Relaxed point defects in Zr32N43 (Cm)

Each is one defect in a periodic cell, named by the atoms that it adds and removes. Nearby atoms may have rearranged, and its site needn't be the most stable one. Unless it was free, the lattice is the bulk crystal's, which may come from another functional.

One interstitial H atom (HN86Zr64), relaxed in r2SCAN with the lattice free:
151
Lattice="5.3399 -1.6183 0.0065 0.0015 6.4784 0.0015 -0.0277 -3.2259 57.9073" pbc="T T T"
N 3.402 0.032 0.989
N 3.383 3.254 0.971
Zr 1.932 1.639 1.261
Zr 2.027 4.901 1.319
N 0.702 0.01 2.31
N 0.692 3.255 2.321
Zr 4.526 0.028 2.787
Zr 4.54 3.252 2.759
N 3.105 4.876 3.531
N 3.122 1.64 3.578
Zr 1.7 0.022 4.344
Zr 1.708 3.254 4.336
N 0.188 1.636 4.849
N 0.185 4.879 4.848
Zr 4.216 1.64 5.787
Zr 4.219 4.874 5.8
N 2.817 0.012 6.124
N 2.817 3.263 6.126
N 4.354 -1.603 7.863
N 4.348 1.637 7.863
Zr 2.977 0.019 8.267
Zr 2.978 3.256 8.27
N 1.596 1.637 9.133
N 1.597 4.875 9.136
Zr 0.144 3.255 9.749
Zr 0.143 0.016 9.751
N 4.021 0.016 10.324
N 4.022 3.257 10.325
Zr 2.633 1.635 11.264
Zr 2.633 4.875 11.263
N 1.268 0.017 11.599
N 1.267 3.255 11.6
N 2.771 1.635 13.362
N 2.771 4.874 13.363
Zr 1.411 0.016 13.738
Zr 1.411 3.255 13.738
N 0.018 1.634 14.625
N 0.019 4.873 14.626
Zr 3.908 -1.604 15.237
Zr 3.908 1.635 15.238
N 2.452 0.015 15.816
N 2.453 3.254 15.817
Zr 1.059 1.633 16.74
Zr 1.059 4.873 16.741
N 5.039 -1.604 17.093
N 5.04 1.635 17.094
N 1.198 1.633 18.85
N 1.199 4.872 18.851
Zr 5.181 -1.605 19.222
Zr 5.182 1.635 19.223
N 3.786 0.014 20.122
N 3.786 3.253 20.122
Zr 2.335 -1.606 20.719
Zr 2.336 1.633 20.719
N 0.883 0.013 21.305
N 0.884 3.252 21.306
Zr 4.826 0.013 22.227
Zr 4.827 3.252 22.228
N 3.47 -1.606 22.58
N 3.471 1.633 22.58
N 4.967 0.012 24.345
N 4.968 3.252 24.346
Zr 3.614 -1.607 24.703
Zr 3.614 1.633 24.704
N 2.215 0.012 25.61
N 2.215 3.251 25.611
Zr 0.765 -1.608 26.203
Zr 0.766 1.631 26.204
N 4.656 -1.607 26.8
N 4.657 1.632 26.801
Zr 3.256 0.011 27.711
Zr 3.257 3.25 27.712
N 1.904 -1.608 28.066
N 1.904 1.631 28.067
N 3.399 0.01 29.832
N 3.4 3.25 29.833
Zr 2.046 -1.609 30.188
Zr 2.047 1.631 30.189
N 0.647 0.009 31.098
N 0.648 3.249 31.099
Zr 4.538 0.011 31.696
Zr 4.538 3.25 31.696
N 3.088 -1.61 32.288
N 3.089 1.63 32.288
Zr 1.689 0.009 33.196
Zr 1.69 3.248 33.197
N 0.336 -1.61 33.553
N 0.336 1.629 33.554
N 1.831 0.008 35.319
N 1.832 3.248 35.32
Zr 0.477 -1.611 35.672
Zr 0.478 1.629 35.673
N 4.419 -1.611 36.592
N 4.42 1.628 36.593
Zr 2.969 0.009 37.181
Zr 2.969 3.248 37.182
N 1.519 -1.611 37.776
N 1.519 1.628 37.776
Zr 0.121 0.007 38.679
Zr 0.122 3.246 38.68
N 4.106 -3.231 39.047
N 4.107 0.009 39.048
N 0.263 0.007 40.806
N 0.264 3.246 40.807
Zr 4.248 -3.231 41.162
Zr 4.248 0.008 41.162
N 2.85 -1.613 42.08
N 2.851 1.627 42.081
Zr 1.399 0.007 42.665
Zr 1.4 3.246 42.665
N 5.289 -3.232 43.271
N 5.29 0.008 43.272
Zr 3.893 -1.613 44.168
Zr 3.894 1.626 44.168
N 2.536 -3.232 44.535
N 2.537 0.007 44.536
N 4.036 -1.614 46.299
N 4.037 1.626 46.3
Zr 2.673 -3.233 46.642
Zr 2.673 0.007 46.643
N 1.282 -1.614 47.572
N 1.282 1.625 47.57
Zr 5.163 -1.613 48.154
Zr 5.164 1.626 48.155
N 3.71 -3.233 48.76
N 3.711 0.006 48.76
Zr 2.322 -1.615 49.636
Zr 2.325 1.625 49.638
N 0.957 0.006 50.035
N 0.959 3.243 50.034
N 2.486 -1.614 51.771
N 2.497 1.622 51.771
Zr 1.101 -3.232 52.124
Zr 1.106 0.002 52.123
N 5.12 -3.234 53.071
N 5.126 0.004 53.083
Zr 3.597 -1.62 53.577
Zr 3.586 1.626 53.577
N 2.183 -3.241 54.268
N 2.188 0.012 54.289
Zr 0.814 -1.623 55.148
Zr 0.81 1.631 55.123
N 4.575 -1.622 55.574
N 4.614 1.615 55.605
Zr 3.65 -3.229 56.797
Zr 3.604 0.013 56.76
N 2.077 -1.601 56.893
N 2.059 1.622 56.94
N 0.698 -1.559 57.483
N 0.69 1.397 57.482
H 0.589 0.359 57.556
